Relaxed point defects in Fe5GeSi2 (Cmcm)

Each is one defect in a periodic cell, named by the atoms that it adds and removes. Nearby atoms may have rearranged, and its site needn't be the most stable one. Unless it was free, the lattice is the bulk crystal's, which may come from another functional.

One interstitial H atom (Fe40Ge8HSi16, net moment 1.9 μB), relaxed in r2SCAN with the lattice free:
65
Lattice="0 6.7409 4.6938 12.0344 0.0061 -4.7025 24.0687 0.0243 -18.8101" pbc="T T T"
Si 32.556 2.026 -19.981
Fe 24.101 1.435 -17.654
Si 26.487 1.355 -17.641
Fe 28.597 2.585 -17.629
Fe 30.12 4.501 -17.635
Si 32.556 4.755 -17.631
Fe 26.124 3.385 -16.452
Fe 32.161 6.761 -16.459
Fe 22.618 0.816 -15.279
Fe 25.584 0.816 -15.279
Ge 24.101 2.693 -15.258
Fe 28.604 4.182 -15.28
Si 26.523 5.407 -15.28
Ge 30.123 6.043 -15.286
Fe 22.071 3.385 -14.104
Fe 26.131 3.385 -14.104
Fe 28.091 6.763 -14.109
Ge 18.079 0.726 -12.921
Si 21.68 1.362 -12.928
Fe 19.598 2.587 -12.927
Ge 24.101 4.076 -12.95
Fe 22.618 5.953 -12.928
Fe 25.584 5.953 -12.928
Fe 22.078 3.385 -11.756
H 24.101 6.755 -11.757
Si 15.646 2.014 -10.576
Si 20.509 2.027 -10.576
Fe 18.083 2.268 -10.572
Fe 19.605 4.184 -10.578
Fe 24.101 5.334 -10.553
Si 21.715 5.415 -10.566
Fe 20.111 6.747 -9.405
Fe 12.067 1.123 -8.25
Si 14.488 1.356 -8.225
Fe 16.57 2.581 -8.225
Fe 18.083 4.489 -8.23
Si 15.646 4.743 -8.226
Si 20.509 4.73 -8.226
Fe 14.09 3.378 -7.053
Fe 16.041 6.749 -7.054
Fe 20.107 6.749 -7.054
Fe 10.55 0.797 -5.885
Fe 13.584 0.797 -5.885
Ge 12.067 2.66 -5.887
Fe 16.563 4.178 -5.876
Si 14.453 5.409 -5.864
Ge 18.079 6.031 -5.881
Fe 10.041 3.372 -4.699
Fe 14.092 3.372 -4.699
Fe 16.057 6.741 -4.702
Ge 6.054 0.714 -3.516
Si 9.68 1.336 -3.534
Fe 7.57 2.567 -3.521
Ge 12.067 4.085 -3.51
Fe 10.55 5.948 -3.512
Fe 13.584 5.948 -3.512
Fe 10.044 3.366 -2.344
Si 3.624 2.015 -1.171
Fe 6.051 2.256 -1.167
Fe 7.563 4.164 -1.172
Si 9.645 5.389 -1.172
Fe 12.067 5.622 -1.147
Fe 8.077 6.745 -0.001
Si 3.624 4.718 1.179
Fe 4.027 6.737 2.351
